Relaxed structures: amorphous SiO2/HfO2 with an oxide layer of 75% Ti and 25% U

Each slab has the added oxide between SiO2 below and HfO2 above. Learned potentials melted, quenched and relaxed it. DFT then relaxed only its middle, for up to 12 steps.

A slab (Hf24O114Si24Ti6U2), relaxed in r2SCAN:
170
Lattice="10.5 0 0 0 10.5 0 0 0 29" pbc="T T F"
O 3.78 10.468 5.008
O 1.109 0.936 5.087
O 9.047 0.356 5.297
O 6.567 9.819 5.267
O 8.426 7.992 5.425
Si 2.573 0.771 5.767
Si 8.095 9.594 5.799
Si 10.237 1.318 5.921
O 10.096 2.97 5.932
O 6.473 6.124 5.923
Si 5.128 10.182 5.932
O 3.135 2.263 6.106
O 8.878 5.301 6.171
Si 7.968 6.648 6.281
O 5.051 3.951 6.451
O 5.435 1.147 6.614
O 4.681 8.892 6.817
Si 4.541 2.48 6.902
Si 9.962 4.317 6.894
Si 5.628 5.337 7.074
O 0.673 5.413 7.173
O 2.347 10.496 7.203
O 8.275 9.634 7.411
O 10.433 0.871 7.476
O 2.32 7.533 7.592
O 4.578 6.407 7.682
O 7.896 7.128 7.85
Si 3.906 7.888 7.831
Si 0.96 6.769 8.067
O 10.276 7.886 8.055
Si 1.273 0.52 8.307
O 9.624 3.639 8.341
O 6.603 4.826 8.273
Si 8.754 8.41 8.363
O 4.354 2.448 8.508
O 1.709 1.873 9.055
O 4.055 8.536 9.314
O 3.055 4.658 9.371
O 1.046 9.909 9.455
O 1.142 6.409 9.629
Si 9.391 2.871 9.742
Si 3.999 3.385 9.78
O 9.215 1.272 9.882
Si 6.775 4.533 9.9
O 8.475 8.758 9.881
O 8.002 3.535 10.215
O 5.389 3.866 10.411
Si 2.364 5.709 10.386
Si 1.579 2.244 10.636
O 0.222 3.17 10.7
O 6.666 0.226 10.819
Si 3.795 8.261 10.899
O 3.082 2.766 10.976
O 3.484 6.662 11.008
O 7.049 5.692 11.053
Si 1.187 9.93 11.079
U 8.351 10.338 11.256
O 2.429 8.985 11.444
O 1.456 0.947 11.57
O 1.582 5.066 11.678
O 5.04 8.614 11.82
O 10.239 9.617 11.771
Si 7.09 5.398 12.67
O 8.18 1.34 12.756
O 7.87 8.463 12.791
O 7.08 3.819 12.971
O 0.068 7.131 12.961
U 0.702 5.202 13.434
O 8.483 6 13.397
O 5.911 6.211 13.427
Si 9.061 7.58 13.511
Hf 5.88 8.166 13.581
Si 7.439 2.409 13.713
O 0.865 3.134 13.728
O 2.679 5.143 13.999
O 6.072 1.79 14.366
O 4.2 8.891 14.444
O 0.81 0.589 14.616
Si 1.342 2.081 14.867
O 8.455 2.773 14.925
O 9.349 8.352 14.907
O 1.502 8.565 15.138
O 2.949 2.375 15.269
O 0.289 5.402 15.329
O 6.65 8.373 15.435
Ti 0.074 9.614 15.533
Ti 3.427 4.805 15.607
Ti 3.11 8.928 15.784
O 5.131 4.14 15.911
Hf 4.989 1.906 15.982
O 3.309 6.619 16.145
O 8.46 0.322 16.281
O 0.603 2.451 16.323
O 3.196 0.207 16.535
Ti 8.413 2.132 16.669
O 5.683 0.21 16.864
O 2.373 4.234 16.936
O 8.81 4.263 16.961
Hf 7.249 9.355 16.982
Hf 6.86 4.911 17.126
O 6.7 2.656 17.218
Hf 0.287 4.465 17.177
O 0.299 9.615 17.29
O 7.868 6.623 17.539
Hf 2.216 1.988 17.675
Si 3.658 6.815 17.738
O 3.584 8.448 17.683
O 5.154 6.175 17.864
O 4.218 2.096 18.058
O 9.287 2.166 18.314
Hf 4.191 10.28 18.423
O 0.14 5.984 18.476
O 5.956 9.2 18.676
O 8.617 9.371 18.755
O 2.018 0.441 18.872
O 1.084 3.194 18.854
O 2.729 6.112 18.852
O 7.036 4.692 19.091
Hf 8.667 6.149 19.316
Hf 0.195 9.611 19.299
Hf 5.692 2.403 19.742
O 1.728 8.308 19.683
Ti 10.128 2.568 19.813
Hf 5.551 6.129 19.921
Ti 1.268 6.672 19.913
O 7.132 1.053 19.958
O 7.254 7.318 20.146
O 4.547 0.793 20.203
O 9.933 7.612 20.236
Hf 7.184 9.556 20.15
O 10.004 0.727 20.318
O 4.767 4.199 20.296
O 9.486 4.271 20.254
O 4.468 7.657 20.352
O 0.588 2.493 21.909
O 5.84 2.494 21.915
O 0.591 5.989 21.907
O 5.84 5.995 21.916
O 0.59 9.491 21.909
O 5.843 9.49 21.913
O 3.315 2.496 22.111
O 8.561 2.494 22.103
O 3.313 5.997 22.11
O 8.563 5.997 22.102
O 3.312 9.498 22.111
O 8.565 9.494 22.103
Hf 4.429 0.746 22.402
Hf 9.678 0.746 22.391
Hf 4.429 4.248 22.4
Hf 9.677 4.245 22.389
Hf 4.427 7.748 22.401
Hf 9.679 7.745 22.39
Hf 1.842 2.495 23.495
Hf 7.095 2.493 23.497
Hf 1.841 5.993 23.496
Hf 7.096 5.995 23.497
Hf 1.84 9.494 23.497
Hf 7.097 9.492 23.497
O 0.549 0.745 23.864
O 2.988 0.746 23.926
O 5.803 0.744 23.872
O 8.244 0.744 23.919
O 0.548 4.246 23.863
O 2.989 4.245 23.923
O 5.801 4.248 23.872
O 8.242 4.245 23.916
O 0.547 7.745 23.864
O 2.987 7.745 23.924
O 5.801 7.75 23.871
O 8.244 7.743 23.92

A slab (Hf24O114Si24Ti6U2), relaxed in r2SCAN:
170
Lattice="10.5 0 0 0 10.5 0 0 0 29" pbc="T T F"
O 0.8 4.905 5.13
O 2.121 7.28 5.114
O 3.674 9.359 5.419
O 4.831 1.484 5.523
O 0.813 2.128 5.475
O 10.127 7.461 5.485
O 3.021 3.514 5.59
Si 0.868 6.426 5.697
O 6.137 9.443 5.754
Si 1.425 3.586 5.878
O 0.05 10.174 5.888
Si 4.831 10.38 5.997
Si 3.241 7.932 6.085
Si 4.372 2.923 6.279
O 5.405 4.219 6.263
O 4.287 6.705 6.27
Si 9.913 8.779 6.438
O 6.742 6.724 6.506
Si 0.687 0.964 6.625
O 8.355 8.876 6.668
Si 6.857 8.357 6.75
Si 5.452 5.758 6.877
O 1.055 6.288 7.316
O 2.126 0.716 7.367
O 1.073 3.748 7.453
O 2.691 8.242 7.603
O 4.603 10.493 7.59
O 10.264 1.556 7.848
O 4.023 2.496 7.822
O 0.096 8.623 7.9
Si 3.498 0.993 8.22
Si 1.317 7.613 8.206
O 6.269 8.581 8.236
O 5.309 5.519 8.483
Si 0.381 2.865 8.608
O 9.648 3.69 9.28
O 7.151 4.287 9.586
O 1.501 7.11 9.712
Si 6.894 9.07 9.67
O 8.184 10.05 9.685
O 3.416 0.58 9.775
O 1.398 2.487 9.772
Si 5.693 4.882 9.892
Si 8.379 3.521 10.248
O 4.723 3.679 10.354
O 3.584 8.449 10.364
O 8.014 1.983 10.53
O 5.723 9.903 10.503
O 7.303 7.822 10.626
Si 4.077 9.937 10.706
Si 8.649 0.539 10.918
Si 2.244 7.79 10.977
O 5.647 5.966 11.111
O 10.182 0.774 11.272
O 1.188 8.88 11.597
Hf 1.175 2.072 11.704
Si 4.545 2.867 11.733
O 8.609 4.308 11.662
Si 6.538 7.092 11.851
O 5.676 1.79 12.041
O 3.082 2.322 11.951
O 10.229 6.444 12.161
O 0.565 3.839 12.278
O 2.383 6.912 12.331
O 3.933 10.253 12.269
O 7.924 10.399 12.289
Si 9.888 4.898 12.437
O 5.826 8.205 12.815
Hf 5.865 10.472 12.844
O 4.72 4.07 12.911
O 7.503 6.386 12.972
Ti 0.745 7.724 12.972
O 9.977 9.014 13.591
O 1.183 1.413 13.822
O 9.486 4.945 14.077
Ti 8.801 10.129 14.134
O 9.073 1.837 14.166
O 6.771 0.89 14.397
Ti 7.629 5.323 14.415
O 2.277 4.54 14.54
O 3.949 2.105 14.635
O 2.288 9.386 14.607
O 6.93 3.582 14.653
O 5.583 5.873 14.749
O 5.034 9.536 14.736
U 4.3 4.103 14.803
Si 7.617 2.125 14.939
O 0.944 6.997 14.897
O 7.636 8.954 14.925
Ti 2.775 0.688 15.012
Si 0.118 1.679 15.052
U 5.88 7.93 15.249
Hf 0.65 4.938 15.45
O 9.944 0.262 15.692
O 0.02 3.138 15.754
Ti 2.114 8.105 15.811
O 7.821 6.327 15.879
O 1.484 1.293 16.213
O 3.692 7.253 16.256
O 3.754 0.292 16.513
O 7.698 1.944 16.531
O 3.843 4.383 16.641
O 1.371 5.448 17.315
O 6.306 7.908 17.263
O 1.464 8.842 17.377
Hf 0.456 0.24 17.654
O 8.97 4.584 17.686
O 9.085 9.756 17.845
O 5.804 5.282 17.981
Hf 7.647 6.091 17.966
O 5.908 10.454 18.04
Hf 7.758 0.842 18.143
Hf 3.654 5.936 18.113
Ti 4.109 0.76 18.207
O 9.808 1.704 18.543
O 4.651 2.416 18.503
O 9.811 6.955 18.478
O 2.279 0.416 18.64
Si 0.622 6.001 18.67
O 4.181 7.72 18.923
O 1.893 6.879 19.191
Hf 5.87 8.801 19.243
O 7.374 2.404 19.324
Hf 9.178 3.495 19.302
Hf 5.763 3.786 19.397
Hf 2.411 8.921 19.37
O 7.45 7.494 19.467
Hf 9.159 8.64 19.48
O 0.304 4.823 19.747
O 4.053 4.909 19.796
O 7.587 4.856 19.841
O 0.47 9.614 19.782
O 4.167 10.021 19.851
O 7.603 10.024 19.903
O 2.29 3.583 21.5
O 5.787 3.584 21.502
O 9.289 3.579 21.504
O 2.289 8.831 21.516
O 5.787 8.832 21.516
O 9.288 8.828 21.515
O 2.289 0.857 21.703
O 5.792 0.857 21.706
O 9.29 0.852 21.708
O 2.288 6.109 21.701
O 5.794 6.109 21.706
O 9.291 6.107 21.702
Hf 0.539 4.994 21.986
Hf 4.04 4.997 21.986
Hf 7.542 4.995 21.989
Hf 0.541 10.242 22
Hf 4.04 10.244 22
Hf 7.538 10.242 22.002
Hf 2.291 2.333 23.085
Hf 5.79 2.333 23.087
Hf 9.29 2.328 23.088
Hf 2.29 7.576 23.095
Hf 5.792 7.578 23.097
Hf 9.291 7.575 23.095
O 0.54 1.185 23.518
O 4.04 1.186 23.516
O 7.54 1.183 23.521
O 0.542 3.623 23.457
O 4.036 3.625 23.457
O 7.536 3.621 23.459
O 0.539 6.429 23.517
O 4.04 6.43 23.515
O 7.545 6.428 23.52
O 0.54 8.87 23.471
O 4.038 8.87 23.471
O 7.535 8.869 23.473

A slab (Hf24O114Si24Ti6U2), relaxed in r2SCAN:
170
Lattice="10.5 0 0 0 10.5 0 0 0 29" pbc="T T F"
O 8.537 1.519 5.059
O 7.627 9.33 5.095
O 7.318 6.586 5.161
O 8.149 4.062 5.333
O 9.685 7.836 5.291
O 0.241 3.421 5.401
O 1.026 5.926 5.565
Si 9.214 2.897 5.718
O 5.529 4.662 5.705
Si 8.112 7.9 5.725
Si 7.677 0.293 5.789
Si 7.079 5.138 5.895
O 2.837 4.144 5.953
Si 0.442 7.311 6.143
O 6.146 0.677 6.223
Si 1.261 4.443 6.202
O 1.574 8.473 6.409
Si 4.309 4.074 6.631
O 4.557 2.524 6.944
O 8.451 0.153 7.207
O 9.367 2.627 7.316
O 7.882 7.853 7.346
Si 5.653 1.527 7.542
O 7.405 5.312 7.487
O 10.353 6.924 7.594
O 3.285 7.091 7.707
O 0.984 4.418 7.822
Si 2.449 8.462 7.793
Si 8.473 1.536 8.076
O 7.002 2.208 8.145
O 4.376 4.827 8.066
O 3.362 9.729 8.141
Si 7.291 6.694 8.335
O 5.745 7.101 8.483
Si 4.351 6.326 8.642
O 5.084 0.847 8.865
Si 0.021 7.656 9.037
O 1.448 8.424 9.072
Si 0.596 4.751 9.387
O 9.437 8.776 9.379
Si 4.292 10.098 9.434
O 9.106 1.04 9.456
O 1.335 1.702 9.796
O 7.967 6.524 9.763
O 0.152 6.318 9.947
O 9.781 4.068 10.018
O 5.36 9.046 10.048
O 3.958 6.108 10.21
Si 9.09 10.118 10.228
O 1.898 4.534 10.29
O 3.415 10.444 10.744
O 7.626 9.985 10.818
Ti 8.768 5.382 10.941
Si 3.1 5.111 11.192
U 1.466 0.816 11.339
Si 6.316 9.28 11.349
O 10.185 10.218 11.377
O 7.43 4.278 11.462
O 3.745 3.694 11.698
O 6.678 7.956 12.205
O 4.03 8.206 12.283
O 5.613 10.293 12.415
O 8.937 6.335 12.499
O 2.814 5.915 12.569
O 1.859 10.067 12.73
O 0.825 2.199 12.836
Ti 3.87 10.097 12.806
Si 6.62 4.261 12.85
O 5.574 5.492 12.931
O 3.538 1.417 12.973
Si 4.19 2.89 13.017
O 5.797 2.87 13.012
Ti 7.886 7.511 13.51
U 4.297 6.99 13.704
O 8.828 8.932 14.027
O 7.639 4.401 14.109
O 9.161 2.264 14.239
Si 0.227 1.961 14.283
O 3.646 3.427 14.47
O 3.67 9.384 14.595
O 6.673 7.25 14.916
O 0.521 0.54 15.037
Si 8.162 3.23 15.087
O 1.081 3.034 15.25
O 3.892 6.203 15.252
O 6.886 2.402 15.599
Si 2.696 3.015 15.688
O 0.634 5.986 15.723
O 0.827 8.636 15.675
Hf 9.318 9.678 15.809
Hf 2.254 10.069 15.79
O 9.187 3.956 16.177
O 7.347 9.617 16.345
O 2.991 1.532 16.352
O 8.897 1.037 16.611
Ti 0.418 4.443 16.634
Si 0.323 7.344 16.57
O 9.221 7.722 16.647
O 2.574 4.192 16.788
Hf 6.875 1.044 17.038
Hf 6.965 7.409 17.019
O 7.457 5.56 17.498
O 2.911 9.606 17.618
O 4.949 6.651 17.692
O 1.206 7.505 17.911
O 5.262 2.685 17.989
O 10.407 10.162 17.979
O 5.362 10.423 17.962
O 0.103 2.735 18.132
O 7.845 2.742 18.149
O 10.292 5.415 18.081
Hf 4.149 4.669 18.311
Ti 9.442 1.22 18.391
Ti 8.569 4.479 18.351
Hf 3.812 1.188 18.527
Hf 3.535 7.845 18.632
O 7.204 8.282 18.752
O 2.956 3.081 19.047
O 7.701 0.617 19.076
O 2.822 5.887 19.111
O 2.228 0.759 19.677
Hf 0.883 6.417 19.74
Hf 0.907 9.636 19.724
Hf 6.314 9.699 19.696
Hf 1.194 2.692 19.845
Hf 6.451 2.917 19.773
O 5.109 4.387 20.037
O 7.874 4.373 19.978
O 4.792 8.398 20.049
O 2.205 8.158 20.096
O 5.101 1.143 20.19
O 10.255 1.075 20.19
O 10.184 8.023 20.223
O 0.302 4.501 20.29
O 0.991 2.79 21.88
O 6.239 2.795 21.859
O 0.99 6.295 21.883
O 6.237 6.299 21.862
O 0.991 9.797 21.881
O 6.236 9.806 21.858
O 3.71 2.797 22.063
O 8.964 2.792 22.067
O 3.707 6.298 22.059
O 8.964 6.295 22.07
O 3.707 9.798 22.061
O 8.964 9.794 22.065
Hf 4.827 1.048 22.342
Hf 4.825 4.548 22.343
Hf 4.824 8.05 22.341
Hf 10.082 1.043 22.362
Hf 10.079 4.543 22.365
Hf 10.08 8.046 22.364
Hf 7.487 2.793 23.448
Hf 7.487 6.296 23.449
Hf 7.487 9.797 23.447
Hf 2.246 2.794 23.462
Hf 2.246 6.296 23.462
Hf 2.246 9.796 23.463
O 0.951 1.047 23.839
O 6.195 1.052 23.819
O 0.949 4.545 23.839
O 6.194 4.55 23.816
O 0.95 8.047 23.839
O 6.194 8.055 23.812
O 3.395 1.045 23.879
O 8.637 1.042 23.881
O 3.393 4.547 23.877
O 8.633 4.543 23.88
O 3.394 8.046 23.878
O 8.634 8.046 23.882

A slab (Hf24O114Si24Ti6U2), relaxed in r2SCAN:
170
Lattice="10.5 0 0 0 10.5 0 0 0 29" pbc="T T F"
O 0.289 7.352 5.184
O 8.168 8.371 5.183
O 7.539 0.433 5.342
O 5.524 9.154 5.314
O 8.546 5.795 5.392
O 2.95 8.216 5.389
O 7.878 3.098 5.718
Si 9.219 7.242 5.717
Si 7.068 9.426 5.784
O 3.415 0.221 6.045
Si 4.06 9.236 6.043
O 9.895 1.526 6.111
O 10.325 4.081 6.089
Si 1.636 7.568 6.11
Si 8.265 1.59 6.219
O 1.94 2.366 6.238
Si 8.732 4.411 6.21
Si 0.412 2.685 6.654
O 2.099 6.208 6.883
Si 2.875 1.327 7.088
O 9.375 7.399 7.334
O 1.203 8.597 7.3
O 7.112 9.356 7.416
O 4.313 8.902 7.595
O 4.19 2.051 7.734
O 7.849 1.303 7.798
O 8.316 4.594 7.754
O 9.588 9.929 8.048
Si 10.303 8.498 8.098
O 1.874 0.763 8.278
O 0.317 2.795 8.283
O 5.764 4.244 8.283
O 3.12 4.274 8.308
Si 2.657 5.803 8.358
Si 8.041 10.284 8.384
Si 4.426 3.384 8.637
O 3.954 6.67 8.814
Si 7.228 4.415 8.96
Si 4.445 8.163 9.008
Si 1.055 1.749 9.296
O 5.98 8.198 9.449
O 1.521 5.922 9.513
O 0.115 8.095 9.626
O 7.141 5.817 9.749
O 7.496 10.339 9.874
O 7.525 3.267 10.119
O 4.529 3.107 10.227
O 0.058 0.943 10.275
O 2.067 2.497 10.321
O 3.631 8.756 10.284
Si 0.457 6.726 10.429
Si 6.835 9.021 10.529
O 9.56 5.891 10.568
O 3.904 0.683 10.846
Si 8.086 6.491 10.849
O 8.11 8.105 10.832
Si 3.481 2.206 11.062
Si 4.222 9.736 11.438
Si 7.463 2.619 11.614
O 5.82 9.481 11.681
Si 10.129 1.024 11.84
O 8.596 1.506 11.845
O 0.92 6.935 11.961
O 6.067 2.08 12.244
O 7.453 6.261 12.311
O 4.846 4.771 12.642
O 10.4 10.116 12.596
O 0.507 2.127 12.678
O 3.366 2.484 12.672
O 7.691 3.753 12.796
O 3.565 9.521 12.873
O 1.954 4.703 13.291
Si 7.935 5.235 13.438
O 9.511 5.426 13.615
Ti 0.736 6.022 13.6
Ti 3.783 5.964 13.632
Ti 1.785 2.87 13.686
U 5.436 3.307 13.931
O 4.924 7.343 14.036
O 2.302 7.123 14.172
Ti 0.438 9.88 14.351
Ti 3.922 8.995 14.58
O 6.89 5.25 14.668
O 4.501 2.231 15.02
O 2.157 9.555 15.019
O 4.22 5.003 15.055
O 10.157 0.644 15.232
O 10.299 8.392 15.267
O 1.534 2.497 15.367
O 5.135 10.079 15.434
O 7.075 2.743 15.486
O 0.642 5.812 15.521
Hf 5.658 6.428 16.032
Hf 1.648 7.547 16.109
O 7.227 7.531 16.202
O 3.858 7.733 16.189
O 9.6 3.455 16.336
Si 5.936 0.033 16.791
Hf 8.801 8.613 16.789
O 7.499 10.2 16.757
Hf 0.182 1.714 16.883
O 5.953 4.717 17.212
U 7.552 3.268 17.308
Hf 0.021 5.017 17.316
O 5.807 1.551 17.413
O 2.207 8.918 17.527
O 9.781 6.991 17.563
O 1.848 6.199 17.676
O 10.133 10.138 17.675
O 1.78 1.16 18.058
O 8.871 1.796 18.115
O 5.075 6.805 18.109
Ti 4.051 8.347 18.073
O 5.133 9.817 18.063
O 8.609 4.902 18.18
O 0.905 3.484 18.332
O 8.261 8.614 18.869
O 6.503 3.237 19.217
Hf 5.284 5.026 19.233
Hf 1.603 9.855 19.194
Hf 8.838 0.07 19.258
O 3.945 3.177 19.258
Hf 5.285 1.516 19.427
Hf 2.128 2.464 19.546
Hf 8.789 6.734 19.453
Hf 1.776 6.794 19.597
O 0.44 8.335 19.672
O 3.166 8.416 19.667
O 6.974 0.53 19.971
O 3.375 0.688 19.967
O 0.04 5.733 19.953
O 3.479 5.66 20.021
O 6.992 5.874 19.983
O 0.124 0.583 20.066
O 1.783 1.839 21.648
O 5.279 1.836 21.646
O 8.783 1.834 21.646
O 1.776 7.087 21.642
O 5.282 7.085 21.644
O 8.785 7.084 21.644
O 1.781 4.561 21.837
O 5.283 4.559 21.838
O 8.782 4.556 21.833
O 1.782 9.813 21.838
O 5.282 9.809 21.836
O 8.782 9.809 21.835
Hf 0.033 0.429 22.129
Hf 3.533 0.43 22.13
Hf 7.033 0.427 22.128
Hf 0.031 5.679 22.126
Hf 3.532 5.677 22.125
Hf 7.034 5.676 22.126
Hf 1.781 3.094 23.23
Hf 5.282 3.091 23.229
Hf 8.782 3.092 23.228
Hf 1.78 8.341 23.226
Hf 5.281 8.342 23.226
Hf 8.782 8.341 23.227
O 0.032 1.801 23.601
O 3.533 1.802 23.603
O 7.031 1.8 23.598
O 0.031 7.05 23.6
O 3.528 7.052 23.593
O 7.034 7.05 23.596
O 0.03 4.243 23.655
O 3.531 4.243 23.655
O 7.033 4.242 23.656
O 0.031 9.492 23.656
O 3.532 9.492 23.655
O 7.031 9.491 23.655

A slab (Hf24O114Si24Ti6U2), relaxed in r2SCAN:
170
Lattice="10.5 0 0 0 10.5 0 0 0 29" pbc="T T F"
O 8.62 4.161 5.015
O 5.714 4.137 5.207
O 0.747 5.16 5.173
O 2.702 7.331 5.3
O 5.277 7.773 5.486
O 3.892 2.138 5.634
O 7.341 6.293 5.624
Si 7.195 4.681 5.685
Si 10.064 4.243 5.834
O 3.81 9.864 5.812
O 3.202 4.806 5.923
Si 2.022 5.938 5.889
Si 4.367 3.67 6.057
Si 3.845 8.242 6.054
O 0.061 2.708 6.183
Si 6.628 7.547 6.34
O 7.486 8.92 6.272
O 9.301 0.423 6.453
Si 3.911 0.792 6.592
Si 8.727 9.537 7.104
O 7.202 4.192 7.223
O 9.757 8.275 7.186
Si 9.943 1.676 7.307
O 9.688 4.899 7.285
O 1.394 6.51 7.272
O 2.667 0.768 7.603
O 5.21 1.019 7.588
O 4.679 3.568 7.647
O 3.847 7.892 7.658
O 6.277 7.185 7.907
Si 0.535 7.675 7.992
Si 8.517 4.153 8.142
O 1.433 8.998 8.236
O 8.979 2.593 8.259
O 0.371 0.977 8.439
Si 1.675 0.043 8.64
Si 5.148 2.332 8.575
O 8.257 10.079 8.554
Si 4.896 7.31 8.765
O 8.295 5.076 9.431
O 10.467 7.11 9.387
O 6.442 2.645 9.529
O 4.513 5.871 9.464
O 3.893 2.22 9.64
O 4.997 8.279 10.017
O 2.318 0.122 10.111
Si 8.345 10.138 10.168
O 2.178 6.198 10.359
O 8.396 1.193 10.52
O 5.008 0.232 10.572
Si 3.596 0.991 10.634
Si 0.669 6.525 10.71
Si 7.36 2.361 10.85
Si 3.621 5.641 10.816
O 9.739 9.546 10.753
Si 8.719 5.067 10.987
O 7.155 9.368 10.966
Si 5.533 9.316 11.122
O 10.33 5.213 11.165
O 8.208 3.619 11.433
O 3.343 4.15 11.457
O 8.054 6.285 11.815
O 0.65 7.655 11.881
O 4.187 6.391 12.117
O 3.224 1.198 12.201
O 6.605 1.91 12.195
Si 10.263 8.991 12.163
O 4.89 9.035 12.575
O 9.068 8.411 13.124
O 0.657 9.991 13.087
Si 8.135 7.047 13.262
O 9.026 1.421 13.55
Si 7.429 1.691 13.588
U 3.147 3.919 13.568
Ti 2.522 0.416 13.705
O 4.696 2.959 13.774
Hf 4.69 7.384 13.783
O 6.66 7.381 13.771
O 1.556 4.866 14.008
O 2.483 7.687 13.994
O 6.798 0.285 14.089
O 1.656 1.907 14.072
O 8.821 6.122 14.387
O 7.228 3.012 14.524
O 4.613 5.377 14.536
Hf 10.402 1.017 14.878
O 3.865 0.458 15.027
U 0.897 7.782 15.021
Ti 5.874 4.072 15.184
O 1.475 10.066 15.335
Ti 5.598 10.229 15.281
O 4.711 8.618 15.527
O 2.907 3.602 15.748
O 10.476 2.881 15.929
O 9.846 8.149 15.899
Ti 1.173 4.244 16.047
O 0.253 5.793 16.195
O 6.742 5.176 16.373
Hf 8.685 5.914 16.417
O 9.456 0.652 16.53
O 2.2 7.834 16.52
O 5.345 3.057 16.56
O 6.313 0.296 16.786
Hf 2.99 9.726 16.785
O 2.609 1.238 17.447
O 8.629 4.169 17.564
Hf 9.306 2.251 17.663
Hf 3.499 3.042 17.741
O 1.709 4.253 17.841
O 8.239 6.885 18.027
Hf 6.528 3.907 18.21
O 4.62 4.847 18.246
O 1.587 9.584 18.233
O 4.506 9.88 18.248
O 7.509 2.031 18.485
Ti 6.016 0.769 18.585
O 5.109 2.307 18.877
O 0.113 2.33 19.115
Hf 1.622 0.864 19.329
O 2.622 2.602 19.647
O 3.294 7.668 19.683
Hf 1.198 4.043 19.834
Hf 4.593 6.039 19.801
O 5.868 7.625 19.75
Hf 8.512 6.516 19.899
O 10.129 7.542 19.923
Hf 1.277 8.532 19.932
Ti 4.697 9.022 19.901
O 6.631 5.085 19.973
O 9.897 5.016 20.241
O 0.146 10.242 20.218
O 6.189 10.331 20.15
O 2.822 5.169 20.349
O 2.951 10.17 20.38
O 1.253 3.641 21.947
O 4.752 3.647 21.944
O 8.26 3.641 21.946
O 1.256 8.891 21.954
O 4.755 8.895 21.952
O 8.264 8.89 21.955
O 1.252 0.919 22.149
O 4.753 0.921 22.144
O 8.256 0.917 22.148
O 1.254 6.169 22.147
O 4.756 6.173 22.139
O 8.257 6.17 22.144
Hf 3.005 5.059 22.428
Hf 6.505 5.06 22.427
Hf 10.006 5.056 22.432
Hf 3.002 10.307 22.437
Hf 6.504 10.308 22.436
Hf 10.006 10.305 22.44
Hf 1.253 2.396 23.534
Hf 4.753 2.397 23.528
Hf 8.254 2.394 23.532
Hf 1.256 7.642 23.539
Hf 4.757 7.643 23.534
Hf 8.259 7.641 23.538
O 3.002 3.691 23.903
O 6.502 3.69 23.898
O 10.003 3.69 23.908
O 3.004 8.939 23.91
O 6.507 8.939 23.908
O 10.009 8.937 23.917
O 10.002 1.248 23.962
O 3.004 1.251 23.959
O 6.502 1.25 23.957
O 3.009 6.496 23.956
O 6.506 6.497 23.955
O 10.005 6.495 23.96
